Relaxed structures: In0.5Ga0.5P/In0.5Al0.3125Ga0.1875As0.125P0.875 on GaAs(001)

Each layer is strained to the substrate's lattice, and an alloy is one quasirandom cell.

Bulk In0.5Al0.3125Ga0.1875As0.125P0.875, strained in its (001) plane (5 Al, 2 As, 3 Ga, 8 In and 14 P atoms), relaxed in r2SCAN+rVV10:
32
Lattice="7.9917 0 0 0 7.9917 0 0 0 11.4546" pbc="T T T"
In 7.989 0.033 0.728
Al 4.006 0.08 0.767
In 3.964 3.916 0.81
In 0.04 3.957 0.769
P 5.897 0.128 2.164
As 2.095 0.006 2.269
P 6.008 3.889 2.28
P 1.991 3.993 2.387
Al 5.968 1.974 3.636
In 5.957 6.035 3.636
Ga 2.015 2.008 3.679
Ga 2.026 5.985 3.684
P 7.982 1.891 4.92
P 3.998 2.001 5.021
P 0.097 6.094 5.031
P 3.89 5.988 5.138
Al 0.037 0.039 6.381
Al 3.963 0.034 6.389
In 0.032 3.952 6.393
Al 3.963 3.958 6.401
P 5.999 0.01 7.627
P 5.887 3.986 7.739
P 1.998 0.116 7.751
P 2.105 3.879 7.861
Ga 2.03 1.963 9.25
In 5.962 1.969 9.24
In 2 6.024 9.216
In 5.991 6.022 9.201
P 0.103 2.006 10.61
P 3.893 1.896 10.722
P 7.984 5.979 10.723
As 4.004 6.088 10.849

A superlattice of the two layers (7 Al, 3 As, 17 Ga, 24 In and 45 P atoms), relaxed in r2SCAN:
96
Lattice="7.9917 0 0 0 7.9917 0 0 0 34.1796" pbc="T T T"
Ga 4 3.999 0.643
Ga 7.976 4.003 0.615
In 7.985 -0.001 0.695
Ga 3.993 7.991 0.652
P 1.989 3.981 1.91
P 5.99 4.079 1.972
P 2.117 0.021 2.052
P 5.868 7.9 2.094
Ga 5.947 5.95 3.443
In 2.04 2.049 3.526
In 5.953 2.033 3.485
In 2.031 5.951 3.486
P 7.867 5.992 4.818
P 4.111 5.883 4.946
P 7.982 1.993 4.966
P 4.01 2.111 5.092
Ga 4.042 4.042 6.432
In 7.95 4.039 6.418
In 7.942 7.942 6.426
In 4.035 7.952 6.431
P 2.105 4.109 7.781
P 5.889 4.005 7.904
P 1.992 7.881 7.905
P 5.991 0.005 8.029
Ga 2.037 5.953 9.246
In 2.031 2.038 9.255
Ga 5.955 2.045 9.279
Ga 5.964 5.961 9.263
P 0.003 5.876 10.511
P 7.884 2.126 10.627
P 4.001 5.989 10.618
P 4.1 2.004 10.734
In 7.954 7.958 11.949
Ga 4.024 4.038 11.992
Ga 7.952 4.045 12.002
Ga 4.041 7.952 11.988
P 2.006 4.015 13.253
P 2.095 7.984 13.295
P 5.973 4.117 13.373
P 5.905 7.883 13.435
In 2.039 2.009 14.784
In 5.959 2.019 14.813
In 2.031 5.995 14.83
Ga 5.955 5.986 14.844
P 7.89 5.983 16.205
P 0.016 2.016 16.262
P 4.094 6.056 16.323
P 3.985 1.935 16.382
Al 4.046 7.986 17.711
In 7.952 7.985 17.744
In 0.003 4.009 17.79
In 4.001 4.005 17.828
P 5.877 0.086 19.187
As 2.114 7.957 19.215
P 6.007 3.914 19.331
P 1.994 4.017 19.362
Ga 2.032 1.996 20.621
Al 5.962 1.961 20.626
Ga 2.03 5.986 20.684
In 5.961 6.036 20.695
P 0.006 1.88 21.883
P 3.992 1.994 22.006
P 0.114 6.089 22.048
P 3.879 5.984 22.156
Al 0.045 0.043 23.369
Al 3.959 0.035 23.384
In 0.039 3.932 23.383
Al 3.959 3.947 23.4
P 6.003 0.011 24.61
P 1.997 0.116 24.742
P 5.889 3.978 24.732
P 2.107 3.872 24.861
Ga 2.03 1.952 26.241
In 5.963 1.958 26.233
In 1.999 6.026 26.206
In 5.99 6.025 26.191
P 0.106 1.998 27.595
P 3.89 1.871 27.709
P 7.985 5.982 27.717
As 3.999 6.111 27.845
In 0.008 0.038 29.179
In 0.052 3.949 29.204
In 3.958 3.909 29.205
Al 3.995 0.088 29.254
P 5.914 0.144 30.624
P 5.993 3.869 30.666
As 2.075 0.019 30.77
P 2.014 3.979 30.81
In 5.96 6.003 32.012
Al 5.973 2.007 32.083
Ga 2.028 5.949 32.126
Ga 2.012 2.044 32.175
P 7.957 2.074 33.412
P 0.069 5.922 33.428
P 4.024 2.002 33.49
P 3.925 5.993 33.524
